Relaxed structures from a DFT study of one Ta atom on free-standing pristine hexagonal bilayer SiO2

They can include metastable forms and reference structures, such as a clean host or a free molecule. Learned potentials proposed many of the starting structures, and made any amorphous part.

A slab (O56Si28Ta, net moment 1 μB), relaxed in r2SCAN+rVV10:
85
Lattice="13.1546 4.5569 0 -10.5236 9.1137 0 0 0 18" pbc="T T F"
O -1.309 2.29 6.835
O 1.321 2.308 6.838
O 3.946 2.28 6.795
O -0.012 4.581 6.809
O 5.279 4.553 6.831
O 10.542 4.554 6.827
O -6.599 6.831 6.838
O -1.335 6.847 6.846
O 1.311 6.84 6.836
O 3.957 6.813 6.846
O 9.222 6.831 6.838
O -7.904 9.118 6.827
O -2.638 9.118 6.831
O 2.652 9.09 6.809
O -3.95 11.387 6.824
O -1.322 11.401 6.795
O 1.303 11.354 6.838
O 3.932 11.39 6.835
O -5.257 4.557 6.871
O -3.971 6.844 6.857
O 6.594 6.837 6.858
Si 2.631 1.528 7.35
Si 5.257 3.03 7.356
Si 0.001 3.066 7.358
Si -5.285 6.082 7.391
Si -0.012 6.092 7.37
Si 5.28 6.065 7.381
Si 10.542 6.07 7.364
Si -7.914 7.601 7.364
Si -2.651 7.606 7.381
Si 2.64 7.579 7.37
Si 7.913 7.59 7.391
Si -2.628 10.641 7.357
Si 2.628 10.605 7.358
Si -0.003 12.144 7.35
O 2.69 1.536 8.96
O 5.244 3.022 8.969
O -0.017 3.14 8.968
O -5.317 6.091 9.007
O -0.016 6.106 8.984
O 5.301 6.055 8.993
O 10.517 6.082 8.985
O -7.889 7.589 8.985
O -2.672 7.615 8.993
O 2.645 7.565 8.984
O 7.945 7.58 9.007
O 2.646 10.531 8.968
O -2.615 10.648 8.969
O -0.061 12.135 8.96
Si 2.6 1.582 10.558
Si 5.253 2.992 10.581
Si 0.066 3.108 10.565
Si 5.297 6.03 10.603
Si -5.313 6.094 10.616
Si -0.039 6.117 10.595
Si 10.601 6.054 10.578
Si -7.973 7.617 10.578
Si -2.668 7.641 10.603
Si 2.668 7.553 10.595
Si 7.942 7.577 10.616
Si 2.563 10.562 10.565
Si -2.623 10.678 10.581
Si 0.03 12.089 10.558
O -1.133 2.123 11.148
O 4.014 2.114 11.121
O 6.576 2.278 11.127
O 1.528 2.671 11.107
O 5.233 4.508 11.129
O -5.263 4.557 11.14
O -0.17 4.598 11.132
O -6.675 6.836 11.147
O 1.314 6.836 11.123
O 3.971 6.775 11.135
O 6.642 6.766 11.137
O 9.303 6.835 11.147
O -4.014 6.906 11.137
O -1.344 6.894 11.135
O 2.801 9.073 11.132
O -2.602 9.162 11.129
O 1.102 11.001 11.107
O 3.761 11.549 11.147
O -1.384 11.557 11.121
Ta -0.002 0.001 11.205
O 10.768 4.513 11.155
O -8.139 9.159 11.154

A slab (O56Si28Ta, net moment 1 μB), relaxed in r2SCAN+rVV10:
85
Lattice="13.1546 4.5569 0 -10.5236 9.1137 0 0 0 18" pbc="T T F"
O 1.293 2.278 5.628
O 6.555 2.279 5.631
O -5.266 4.565 5.635
O 5.254 4.567 5.632
O 10.521 4.565 5.633
O -6.598 6.834 5.63
O -1.339 6.835 5.63
O 3.924 6.836 5.635
O 9.186 6.834 5.632
O -3.969 6.854 5.634
O 1.294 6.852 5.63
O 6.555 6.853 5.635
O -2.637 9.124 5.634
O 2.625 9.123 5.635
O -1.338 11.412 5.635
O 1.293 11.39 5.635
O 3.923 11.412 5.631
O -1.337 2.299 5.655
O 3.924 2.295 5.655
O -0.007 4.564 5.658
O -7.897 9.124 5.659
Si 2.609 1.532 6.183
Si -0.011 3.043 6.182
Si 5.249 3.05 6.174
Si -5.278 6.084 6.171
Si -0.018 6.091 6.173
Si 5.245 6.086 6.172
Si 10.503 6.081 6.174
Si -7.909 7.597 6.174
Si -2.648 7.604 6.17
Si 2.614 7.604 6.172
Si 7.877 7.603 6.171
Si -2.648 10.643 6.171
Si 2.615 10.642 6.172
Si -0.016 12.16 6.172
O 2.575 1.555 7.798
O 0.022 3.019 7.798
O 5.258 3.056 7.784
O -5.279 6.084 7.782
O -0.02 6.106 7.783
O 5.244 6.084 7.783
O 10.494 6.076 7.785
O -7.907 7.582 7.784
O -2.647 7.604 7.781
O 2.61 7.601 7.783
O 7.879 7.601 7.783
O -2.651 10.645 7.782
O 2.618 10.643 7.783
O -0.016 12.161 7.783
Si 2.634 1.517 9.405
Si -0.037 3.056 9.405
Si 5.259 3.058 9.395
Si -5.275 6.081 9.394
Si -0.02 6.103 9.394
Si 5.243 6.09 9.395
Si 10.493 6.073 9.396
Si -7.906 7.585 9.395
Si -2.652 7.608 9.394
Si 2.613 7.604 9.395
Si 7.875 7.602 9.395
Si -2.647 10.643 9.394
Si 2.615 10.64 9.396
Si -0.015 12.155 9.396
O -1.332 2.263 9.922
O 3.948 2.279 9.921
O 6.578 2.314 9.934
O -0.048 4.576 9.913
O 5.231 4.573 9.935
O 10.485 4.558 9.935
O -6.584 6.847 9.935
O -3.954 6.829 9.929
O 1.307 6.831 9.935
O 6.564 6.838 9.93
O 9.192 6.849 9.935
O -1.324 6.873 9.934
O 3.936 6.861 9.93
O -7.917 9.112 9.914
O -2.678 9.126 9.929
O 2.595 9.122 9.929
O 7.87 9.12 9.93
O -1.318 11.375 9.93
O 1.31 11.416 9.93
O 3.939 11.381 9.935
O 1.308 2.303 9.988
Ta 1.314 2.314 12.372

A slab (O56Si28Ta, net moment 3 μB), relaxed in r2SCAN+rVV10:
85
Lattice="13.1546 4.5569 0 -10.5236 9.1137 0 0 0 18" pbc="T T F"
O 1.299 11.34 6.729
O 6.559 2.277 6.811
O 10.527 4.522 6.827
O -1.363 6.812 6.841
O 1.295 6.789 6.837
O 3.952 6.828 6.846
O -2.658 9.098 6.824
O 2.622 9.067 6.814
O -1.336 11.37 6.77
O 5.26 4.579 6.862
O -6.621 6.815 6.893
O -3.998 6.837 6.875
O 6.608 6.834 6.903
O 9.242 6.826 6.877
O 7.897 9.105 6.904
O 3.917 11.394 6.857
O -1.286 2.224 6.994
O 1.343 2.299 6.977
O -7.899 9.119 7.025
O 3.961 2.283 7.12
O -0.046 4.539 7.103
Si -2.646 10.624 7.336
Si 2.597 10.593 7.327
Si -0.001 12.097 7.307
Si 10.519 6.014 7.439
Si -5.299 6.069 7.434
Si -0.039 6.115 7.442
Si 5.271 6.097 7.416
Si -2.672 7.588 7.387
Si 2.615 7.554 7.375
Si 7.932 7.585 7.435
Si 0.006 2.998 7.548
Si 5.32 3.084 7.45
Si -7.93 7.563 7.463
Si 2.624 1.518 7.568
O -2.639 10.643 8.947
O 2.53 10.574 8.934
O 0.036 12.021 8.915
O 5.508 3.204 9.041
O 10.464 5.935 9.041
O -5.32 6.082 9.046
O 5.262 6.143 9.027
O -0.062 6.319 9.035
O 2.604 7.527 8.988
O -2.682 7.604 9.001
O 7.988 7.583 9.045
O -7.955 7.495 9.068
O 2.512 1.503 9.213
O 0.049 2.868 9.187
O 2.215 3.898 10.458
Si 2.551 10.502 10.543
Si -0.019 11.973 10.525
Ta 0.661 1.051 10.644
Si 5.535 3.213 10.648
Si 10.428 5.755 10.649
Si 5.284 6.198 10.64
Si -0.104 6.268 10.642
Si 2.559 7.548 10.601
Si -2.742 7.667 10.612
Si -2.583 10.61 10.557
Si 2.762 2.324 10.721
Si 0.595 3.495 10.694
Si -5.304 6.082 10.66
Si -8.065 7.347 10.676
Si 7.998 7.594 10.658
O 9.899 4.267 11.032
O 4.065 10.709 11.047
O -1.056 10.841 11.02
O 4.32 2.262 11.14
O -0.355 4.736 11.095
O 2.164 9.039 11.071
O -3.045 9.17 11.094
O 1.474 11.61 11.067
O -1.213 1.201 11.203
O 6.948 2.625 11.151
O 5.268 4.69 11.215
O 1.349 6.668 11.198
O -3.937 6.758 11.175
O -6.588 6.919 11.204
O 6.659 6.851 11.168
O 9.354 6.858 11.19
O 3.991 7.03 11.152
O -1.309 7.182 11.19
O 7.89 9.115 11.188
O -8.776 8.662 11.271

A slab (O56Si28Ta, net moment 1 μB), relaxed in r2SCAN+rVV10:
85
Lattice="13.1546 4.5569 0 -10.5236 9.1137 0 0 0 18" pbc="T T F"
O 2.643 9.078 6.632
O 3.973 11.349 6.598
O 1.321 2.279 6.72
O 6.592 2.286 6.724
O 5.231 4.513 6.702
O 10.573 4.535 6.696
O -0.029 4.574 6.703
O -6.547 6.827 6.651
O -3.931 6.816 6.681
O 1.319 6.815 6.669
O 3.956 6.804 6.669
O 6.581 6.785 6.679
O 9.212 6.817 6.684
O -1.314 6.871 6.7
O -7.92 9.091 6.719
O -2.641 9.13 6.716
O 7.886 9.084 6.68
O 1.339 11.364 6.71
O 3.947 2.216 6.754
O -1.286 11.393 6.754
O -1.308 2.283 6.862
Si -5.247 6.05 7.208
Si 5.26 6.036 7.219
Si -0.009 6.098 7.233
Si -7.884 7.55 7.182
Si -2.642 7.606 7.238
Si 2.64 7.568 7.192
Si 7.885 7.564 7.221
Si 2.672 10.594 7.174
Si 2.61 1.487 7.282
Si 5.255 3.004 7.262
Si 0.033 3.07 7.281
Si 10.505 6.043 7.261
Si -2.616 10.644 7.266
Si 0.044 12.142 7.273
O -5.249 6.045 8.82
O 5.258 6.034 8.832
O -0.008 6.157 8.848
O -7.9 7.476 8.791
O -2.673 7.621 8.85
O 2.643 7.577 8.805
O 7.842 7.568 8.836
O 2.753 10.572 8.783
O 2.575 1.464 8.898
O 5.252 3 8.874
O 0.208 3.166 8.887
O 10.351 5.924 8.865
O -2.615 10.659 8.877
O 0.091 12.154 8.889
O -2.184 3.737 9.914
Si -0.589 3.428 10.28
Si 10.508 6.732 10.264
Si -5.26 6.01 10.43
Si 5.228 6.02 10.442
Si -7.849 7.489 10.396
Si 2.679 7.577 10.414
Si 2.726 10.535 10.389
Si 2.697 1.353 10.503
Si 5.248 3.008 10.483
Si -0.011 6.223 10.461
Si -2.687 7.632 10.46
Si 7.816 7.569 10.451
Si -2.615 10.668 10.487
Si 0.133 11.991 10.494
O -6.715 6.493 10.943
O -7.423 8.953 10.904
O 3.077 9.058 10.924
O 1.232 10.864 10.889
O 3.825 11.611 10.94
O 3.861 2.355 11.012
O -5.11 4.51 10.985
O 5.383 4.523 11.007
O 0.106 4.699 11.014
O 3.807 6.571 10.957
O 9.06 6.683 10.994
O -1.395 6.838 11.002
O -4.061 6.947 10.979
O 6.428 6.952 10.987
O 1.234 7.115 10.97
O -2.568 9.145 11.011
O -3.989 11.316 11.028
O -1.33 11.517 11.006
O 1.268 1.596 11.228
O 11.2 4.229 11.211
Ta -0.59 1.045 11.402

A slab (O56Si28Ta, net moment 1 μB), relaxed in r2SCAN+rVV10:
85
Lattice="13.1546 4.5569 0 -10.5236 9.1137 0 0 0 18" pbc="T T F"
O -1.352 2.336 6.717
O 10.455 4.57 6.716
O 9.165 6.871 6.688
O 1.328 2.318 6.807
O 3.949 2.277 6.83
O 5.27 4.549 6.804
O -1.338 6.794 6.786
O 1.31 6.84 6.786
O 3.925 6.818 6.802
O -6.599 6.863 6.81
O -3.966 6.861 6.811
O 6.543 6.854 6.76
O -7.912 9.132 6.825
O -2.587 9.101 6.79
O 2.629 9.118 6.833
O 7.857 9.142 6.761
O -3.945 11.383 6.78
O 1.28 11.367 6.804
O 3.925 11.4 6.824
O 0.006 4.549 7.049
O -1.322 11.41 7.04
Si 10.468 6.115 7.23
Si -5.284 6.092 7.332
Si 5.253 6.074 7.33
Si -2.63 7.584 7.348
Si 7.859 7.619 7.286
Si 2.627 1.533 7.369
Si -0.02 2.984 7.375
Si 5.273 3.034 7.351
Si -0.002 6.124 7.384
Si -7.916 7.611 7.357
Si 2.625 7.592 7.353
Si -2.672 10.598 7.379
Si 2.614 10.638 7.366
Si 0.028 12.203 7.37
O -5.279 6.065 8.939
O 5.268 6.074 8.938
O 10.528 6.081 8.859
O 7.904 7.587 8.888
O 2.629 1.555 8.983
O -0.07 2.682 9.002
O 5.297 3.029 8.963
Ta 12.468 4.945 9.045
O 0.012 6.312 8.973
O -7.918 7.61 8.969
O -2.61 7.573 8.963
O 2.633 7.587 8.965
O -2.831 10.498 8.968
O 2.593 10.644 8.98
O 0.255 12.391 8.998
Si 7.98 7.535 10.507
Si 2.643 1.52 10.601
Si -0.012 2.995 10.646
Si 5.283 3.04 10.579
Si -5.263 6.022 10.552
Si 10.703 5.975 10.616
Si 0.04 6.136 10.568
Si 5.303 6.079 10.551
Si -2.631 7.55 10.581
Si -7.88 7.59 10.583
Si 2.667 7.611 10.581
Si -2.676 10.565 10.564
Si 2.626 10.656 10.599
Si 0.009 12.189 10.642
O 0.143 4.571 10.906
O -1.275 11.265 10.907
O 9.307 6.796 10.969
O 3.965 2.283 11.114
O 6.6 2.292 11.145
O 5.26 4.562 11.096
O -6.583 6.782 11.093
O -3.948 6.782 11.09
O -1.314 6.796 11.144
O 6.655 6.782 11.054
O 4.001 6.867 11.094
O -7.83 9.109 11.12
O -2.668 9.063 11.144
O 2.667 9.131 11.112
O 7.92 9.057 11.058
O 3.943 11.419 11.124
O 1.332 2.273 11.177
O 1.347 6.875 11.152
O 1.302 11.382 11.176
O -1.399 2.522 11.312
O 10.248 4.515 11.304

A slab (O56Si28Ta, net moment 1 μB), relaxed in r2SCAN+rVV10:
85
Lattice="13.1546 4.5569 0 -10.5236 9.1137 0 0 0 18" pbc="T T F"
O -1.303 2.298 6.799
O 3.956 2.284 6.823
O 10.481 4.536 6.804
O -0.026 4.578 6.826
O -3.982 6.849 6.826
O 6.605 6.81 6.825
O -7.878 9.136 6.804
O 2.63 9.094 6.826
O 7.88 9.113 6.804
O -1.334 11.376 6.824
O 3.925 11.364 6.801
O 1.349 2.349 6.882
O 6.573 2.285 6.853
O 5.263 4.561 6.853
O -1.336 6.847 6.86
O 1.312 6.83 6.854
O 3.959 6.837 6.86
O -2.662 9.111 6.853
O 1.273 11.333 6.88
O -6.625 6.839 7.038
O 9.249 6.842 7.041
Si 2.646 1.536 7.387
Si 5.259 3.042 7.388
Si -0.003 3.067 7.387
Si 10.595 6.034 7.387
Si -5.262 6.059 7.401
Si -0.015 6.087 7.388
Si 5.278 6.077 7.387
Si -7.978 7.636 7.387
Si -2.662 7.594 7.387
Si 2.632 7.585 7.388
Si 7.878 7.611 7.401
Si -2.644 10.629 7.388
Si 2.618 10.605 7.387
Si -0.03 12.135 7.387
O 2.755 1.537 9
O 5.253 3.045 9
O -0.055 3.163 9
Ta 13.145 4.559 9
O 10.85 5.887 9
O -5.145 5.981 9
O -0.015 6.088 9
O 5.298 6.088 9
O -2.681 7.582 9
O 2.632 7.583 9
O 7.759 7.688 9
O -8.229 7.782 9
O 2.668 10.508 9
O -2.638 10.625 9
O -0.138 12.132 9
Si 2.646 1.535 10.613
Si 5.259 3.042 10.613
Si -0.002 3.067 10.614
Si 10.596 6.034 10.613
Si -5.262 6.059 10.599
Si -0.015 6.087 10.613
Si 5.278 6.077 10.613
Si -7.978 7.636 10.613
Si -2.662 7.594 10.613
Si 2.632 7.585 10.613
Si 7.878 7.611 10.599
Si -2.644 10.629 10.613
Si 2.619 10.605 10.614
Si -0.03 12.135 10.614
O -6.626 6.838 10.962
O 9.249 6.841 10.96
O 1.349 2.349 11.119
O 6.573 2.284 11.147
O 5.264 4.56 11.148
O -1.336 6.847 11.141
O 1.312 6.831 11.146
O 3.959 6.836 11.141
O -2.661 9.111 11.148
O 1.272 11.332 11.12
O -1.303 2.298 11.201
O 3.956 2.285 11.177
O 10.483 4.535 11.196
O -0.025 4.578 11.175
O -3.982 6.85 11.175
O 6.605 6.81 11.175
O -7.877 9.135 11.197
O 2.631 9.094 11.175
O 7.881 9.113 11.196
O -1.335 11.376 11.177
O 3.925 11.365 11.199

A slab (O56Si28Ta, net moment 1 μB), relaxed in r2SCAN+rVV10:
85
Lattice="13.1546 4.5569 0 -10.5236 9.1137 0 0 0 18" pbc="T T F"
O 3.973 2.288 6.649
O -6.536 6.84 6.631
O -7.86 9.115 6.598
O -1.31 2.27 6.719
O 1.325 2.255 6.719
O 5.268 4.56 6.679
O -3.909 6.814 6.666
O -1.288 6.8 6.7
O 1.322 6.837 6.723
O 3.932 6.848 6.715
O 6.552 6.84 6.697
O 9.183 6.831 6.7
O -2.604 9.091 6.676
O 7.894 9.106 6.666
O -3.92 11.384 6.678
O -1.294 11.373 6.682
O 1.363 11.436 6.696
O 3.986 11.384 6.707
O 0.035 4.526 6.753
O 2.625 9.139 6.752
O 10.505 4.564 6.857
Si 2.671 1.504 7.181
Si 5.288 3.038 7.206
Si -5.237 6.07 7.19
Si 5.244 6.072 7.236
Si -7.842 7.61 7.172
Si -2.601 7.573 7.217
Si 7.867 7.598 7.23
Si -2.612 10.611 7.218
Si 0.013 3.003 7.282
Si 0.023 6.053 7.261
Si 10.509 6.119 7.279
Si 2.626 7.613 7.264
Si 2.658 10.665 7.272
Si 0.016 12.119 7.259
O 2.729 1.452 8.791
O 5.291 3.033 8.818
O -5.242 6.077 8.802
O 5.215 6.052 8.848
O -2.599 7.57 8.83
O 7.815 7.629 8.845
O -7.784 7.668 8.782
O -2.637 10.574 8.833
O 0.015 2.96 8.897
O 0.025 6.048 8.872
O 10.513 6.316 8.885
O 2.613 7.622 8.875
O 2.673 10.713 8.888
O 0.043 11.928 8.863
O 8.822 4.534 9.915
Si 9.888 5.76 10.279
Si -0.579 12.465 10.263
Si 2.741 1.503 10.396
Si 5.316 3.007 10.428
Si -5.225 6.108 10.412
Si -2.602 7.536 10.44
Si -7.764 7.627 10.387
Si -2.651 10.552 10.448
Si 0.172 3.011 10.503
Si 0.017 6.048 10.482
Si 5.198 6.046 10.458
Si 2.605 7.626 10.485
Si 7.757 7.659 10.459
Si 2.834 10.667 10.494
O 4.17 1.99 10.943
O 1.685 2.601 10.904
O -6.308 7.193 10.921
O -8.145 9.117 10.939
O 4.359 11.055 10.889
O 6.69 2.386 10.982
O -0.112 4.521 11.011
O 5.105 4.514 10.977
O -3.79 6.58 10.955
O 1.358 6.757 11.026
O 6.533 6.767 11.001
O -1.228 6.925 11.005
O 3.95 6.907 11.008
O 9.135 6.999 11.011
O -2.811 9.042 10.985
O 2.511 9.163 11.005
O 7.606 9.183 10.968
O -1.26 11.186 10.991
O -0.754 1.897 11.229
O 1.935 11.812 11.21
Ta 11.95 4.568 11.402

A slab (O56Si28Ta, net moment 1 μB), relaxed in r2SCAN+rVV10:
85
Lattice="13.1546 4.5569 0 -10.5236 9.1137 0 0 0 18" pbc="T T F"
O 1.292 11.341 6.599
O -1.34 11.368 6.633
O -1.309 2.229 6.698
O 3.947 2.317 6.706
O -5.239 4.547 6.723
O -0.005 4.545 6.688
O 10.52 4.521 6.708
O 5.302 4.573 6.7
O -3.999 6.844 6.701
O -1.357 6.801 6.678
O 1.287 6.83 6.679
O 3.938 6.806 6.68
O 6.587 6.857 6.716
O -7.88 9.109 6.721
O -2.646 9.089 6.669
O 2.649 9.083 6.651
O -3.962 11.374 6.668
O 3.912 11.41 6.719
O -6.631 6.797 6.752
O 9.224 6.804 6.751
O 1.323 2.269 6.863
Si 5.28 3.056 7.234
Si -0.027 6.068 7.221
Si 5.269 6.09 7.238
Si -2.663 7.576 7.219
Si 2.62 7.568 7.207
Si -2.647 10.611 7.192
Si 2.6 10.602 7.182
Si -0.01 12.096 7.173
Si 2.678 1.506 7.284
Si -0.035 3.037 7.264
Si 10.54 6.032 7.272
Si -5.292 6.063 7.261
Si -7.927 7.596 7.282
Si 7.914 7.587 7.264
O 5.335 3.086 8.848
O -0.045 6.11 8.836
O 5.267 6.127 8.849
O -2.666 7.576 8.832
O 2.614 7.567 8.82
O -2.639 10.614 8.805
O 2.528 10.578 8.792
O 0.012 12.015 8.783
O 2.846 1.403 8.889
O -0.215 3.11 8.867
O 10.571 5.994 8.888
O -5.296 6.064 8.873
O -7.963 7.612 8.897
O 7.929 7.593 8.876
O 2.149 3.761 9.916
Si 2.678 2.225 10.282
Si 0.564 3.381 10.266
Si -2.694 7.596 10.441
Si 2.58 7.56 10.429
Si 2.564 10.541 10.397
Si -2.62 10.582 10.414
Si -0.034 12.019 10.388
Si 5.388 3.121 10.461
Si 10.453 5.877 10.493
Si -5.291 6.071 10.482
Si -0.057 6.132 10.451
Si 5.27 6.143 10.459
Si -7.999 7.454 10.503
Si 7.936 7.597 10.485
O 10.027 4.363 10.89
O 2.272 9.061 10.944
O 4.044 10.908 10.906
O -1.138 10.975 10.922
O 1.447 11.604 10.94
O 4.127 2.258 11.014
O 6.784 2.491 10.971
O -0.205 4.611 10.993
O 5.227 4.627 11.002
O -3.91 6.711 11.005
O 1.355 6.681 10.985
O 6.64 6.795 11.009
O -6.55 6.946 11.012
O 9.313 6.909 11.005
O -1.284 7.027 10.987
O 3.991 6.991 10.979
O -2.931 9.103 10.955
O 7.809 9.112 11.026
O -1.258 1.526 11.208
O -8.501 8.815 11.227
Ta 0.615 1.033 11.402

A slab (O56Si28Ta, net moment 1 μB), relaxed in r2SCAN+rVV10:
85
Lattice="13.1546 4.5569 0 -10.5236 9.1137 0 0 0 18" pbc="T T F"
Ta -9.326 9.097 6.597
O 0.686 1.851 6.789
O 3.379 11.769 6.771
O 3.887 2.48 7.007
O -4.978 4.484 7.03
O 0.115 4.502 6.995
O 5.438 4.624 7.013
O -6.509 6.668 6.987
O 3.854 6.741 6.993
O -1.323 6.759 6.99
O -3.906 6.899 6.997
O 1.268 6.907 6.972
O 6.415 7.087 7.044
O 2.737 9.145 6.989
O -2.477 9.152 7.022
O -4.063 11.28 7.015
O -1.736 2.614 7.113
O 10.772 4.549 7.061
O 8.932 6.471 7.078
O 0.94 11.064 7.097
O -1.544 11.678 7.056
Si -0.21 2.999 7.507
Si 5.278 3.114 7.549
Si -5.13 6.008 7.539
Si 0.021 6.039 7.514
Si -2.572 7.62 7.54
Si 2.61 7.617 7.517
Si 2.453 10.654 7.497
Si 10.389 6.039 7.613
Si 5.228 6.13 7.558
Si 7.851 7.559 7.586
Si -2.689 10.66 7.57
Si -0.115 12.164 7.604
Si 3.205 1.2 7.735
Si -7.262 7.905 7.72
O -6.197 9.132 8.084
O 2.583 1.739 9.135
O -0.047 2.952 9.112
O 0.013 6.045 9.124
O -7.889 7.349 9.114
O 2.601 7.617 9.126
O 2.611 10.706 9.102
O 5.264 3.091 9.164
O -5.187 6.037 9.153
O 10.407 5.997 9.218
O 5.225 6.096 9.168
O -2.588 7.613 9.15
O 7.869 7.59 9.196
O -2.665 10.634 9.18
O -0.105 12.214 9.209
Si 2.61 1.547 10.738
Si -0.033 3.001 10.728
Si 0.001 6.054 10.735
Si -7.883 7.547 10.719
Si 2.603 7.613 10.738
Si 2.613 10.663 10.718
Si 5.238 3.056 10.779
Si -5.24 6.068 10.767
Si 5.227 6.093 10.781
Si 10.467 6.056 10.827
Si -2.618 7.594 10.762
Si 7.863 7.596 10.808
Si -2.662 10.628 10.792
Si -0.046 12.162 10.818
O -7.908 9.101 11.14
O -0.03 4.527 11.246
O 2.56 9.14 11.245
O -1.346 2.256 11.292
O 1.277 2.255 11.304
O 3.934 2.269 11.314
O 6.56 2.307 11.32
O 5.201 4.575 11.321
O -3.91 6.8 11.301
O -1.29 6.845 11.284
O 1.32 6.803 11.276
O 6.55 6.827 11.331
O -6.542 6.86 11.296
O 3.929 6.892 11.298
O -2.671 9.106 11.318
O 7.857 9.118 11.331
O -1.332 11.353 11.349
O 1.315 11.437 11.279
O 3.949 11.371 11.281
O 10.456 4.551 11.403
O 9.177 6.852 11.368

A slab (O56Si28Ta, net moment 1 μB), relaxed in r2SCAN+rVV10:
85
Lattice="13.1546 4.5569 0 -10.5236 9.1137 0 0 0 18" pbc="T T F"
Ta -0.589 1.052 6.599
O 1.269 1.603 6.772
O 11.202 4.233 6.791
O 3.864 2.358 6.99
O -5.106 4.514 7.019
O 5.388 4.527 6.995
O 0.11 4.703 6.991
O 3.808 6.573 7.046
O 9.061 6.685 7.01
O -1.393 6.84 7
O -4.059 6.952 7.023
O 6.429 6.958 7.017
O 1.236 7.119 7.032
O -2.561 9.148 6.991
O -3.988 11.317 6.974
O -1.328 11.523 6.995
O -6.711 6.498 7.057
O -7.426 8.956 7.095
O 3.078 9.06 7.079
O 1.233 10.868 7.109
O 3.827 11.613 7.06
Si 2.698 1.358 7.497
Si 5.251 3.011 7.518
Si -0.009 6.227 7.543
Si -2.685 7.636 7.542
Si -2.611 10.672 7.515
Si 0.136 11.995 7.506
Si -5.257 6.015 7.573
Si 5.23 6.023 7.561
Si -7.848 7.492 7.604
Si 2.681 7.58 7.589
Si 7.817 7.573 7.553
Si 2.727 10.538 7.612
Si -0.588 3.433 7.723
Si 10.51 6.736 7.738
O -2.183 3.743 8.085
O 2.575 1.468 9.102
O 5.256 3.004 9.128
O 0.205 3.166 9.117
O 10.357 5.93 9.139
O -2.611 10.662 9.124
O 0.095 12.157 9.112
O 5.26 6.036 9.17
O -5.248 6.05 9.183
O -0.006 6.164 9.156
O -7.898 7.477 9.209
O -2.671 7.626 9.153
O 2.645 7.579 9.198
O 7.844 7.572 9.168
O 2.751 10.577 9.217
Si 2.611 1.492 10.718
Si 5.258 3.007 10.739
Si 0.033 3.073 10.723
Si 10.507 6.047 10.743
Si -2.613 10.647 10.736
Si 0.046 12.146 10.728
Si 5.262 6.04 10.783
Si -5.245 6.055 10.795
Si -0.007 6.102 10.771
Si -7.883 7.553 10.818
Si -2.64 7.61 10.764
Si 2.642 7.571 10.811
Si 7.887 7.568 10.783
Si 2.672 10.597 10.827
O -1.322 2.311 11.146
O 3.934 2.246 11.246
O -1.299 11.424 11.247
O 1.308 2.259 11.282
O 5.265 4.516 11.3
O 10.603 4.539 11.304
O 0.001 4.579 11.301
O -3.945 6.847 11.322
O -1.328 6.848 11.304
O 1.305 6.846 11.335
O 3.942 6.78 11.333
O 6.568 6.815 11.325
O 9.199 6.796 11.319
O -7.891 9.095 11.28
O -2.607 9.134 11.286
O 7.917 9.088 11.322
O 1.324 11.342 11.292
O -3.944 11.375 11.277
O -6.56 6.806 11.352
O 2.674 9.082 11.369
O 3.96 11.377 11.401

A slab (O56Si28Ta, net moment 1 μB), relaxed in r2SCAN+rVV10:
85
Lattice="13.1546 4.5569 0 -10.5236 9.1137 0 0 0 18" pbc="T T F"
O 1.868 1.09 6.38
Ta -0.006 0.867 6.641
O 4.183 2.202 7.04
O 6.781 2.47 7.117
O -0.042 4.615 7.133
O 5.288 4.645 7.126
O 10.856 4.719 7.241
O -6.595 6.212 7.225
O 3.763 6.773 7.195
O -4.028 6.919 7.227
O -1.412 6.858 7.193
O 1.179 7.014 7.183
O -2.597 9.199 7.187
O 2.707 9.206 7.216
O -1.157 11.496 7.212
O 4.043 11.545 7.181
O 1.472 11.555 7.204
O -4.824 4.354 7.32
O 6.322 7.133 7.259
O -2.123 2.917 7.366
O 8.743 6.268 7.402
Si 3.035 1.16 7.489
O -6.96 8.737 7.545
Si -0.467 3.102 7.641
Si 5.388 3.109 7.619
Si -0.071 6.122 7.705
Si 5.137 6.139 7.731
Si -2.685 7.672 7.734
Si 2.541 7.672 7.731
Si -2.511 10.731 7.704
Si -5.12 5.872 7.794
Si -7.633 7.293 7.804
Si 7.776 7.489 7.848
Si 2.753 10.726 7.757
Si 0.141 12.264 7.776
Si 10.275 6.149 7.881
O 2.538 1.573 8.984
O 5.351 3.093 9.226
O -0.312 3.218 9.272
O -0.028 6.123 9.319
O 5.178 6.076 9.342
O -2.689 7.671 9.345
O 2.566 7.673 9.34
O -2.555 10.702 9.312
O -5.169 5.983 9.406
O -7.834 7.112 9.381
O 2.682 10.716 9.365
O 0.072 12.272 9.377
O 10.363 6.012 9.47
O 7.773 7.56 9.456
Si 2.563 1.512 10.607
Si 5.231 3.032 10.829
Si -0.096 3.083 10.847
Si -0.021 6.091 10.929
Si -7.864 7.506 10.937
Si -2.631 10.669 10.924
Si -5.238 6.053 11.021
Si 5.184 6.059 10.957
Si -2.647 7.625 10.956
Si 2.583 7.629 10.951
Si 2.652 10.669 10.985
Si 0.014 12.201 11
Si 10.462 6.092 11.075
Si 7.812 7.573 11.066
O -7.908 9.099 11.124
O 1.238 2.23 11.173
O 3.873 2.251 11.197
O 6.531 2.272 11.412
O 5.18 4.522 11.444
O -1.377 2.348 11.519
O 0.035 4.572 11.469
O -3.932 6.843 11.535
O -1.342 6.839 11.469
O 3.868 6.819 11.483
O 1.259 6.896 11.486
O 2.641 9.144 11.496
O -2.622 9.154 11.476
O -1.33 11.449 11.476
O 1.314 11.4 11.507
O 10.543 4.574 11.617
O 6.48 6.81 11.563
O 9.123 6.809 11.62
O -6.528 6.863 11.57
O 7.852 9.099 11.591
O 3.956 11.415 11.574
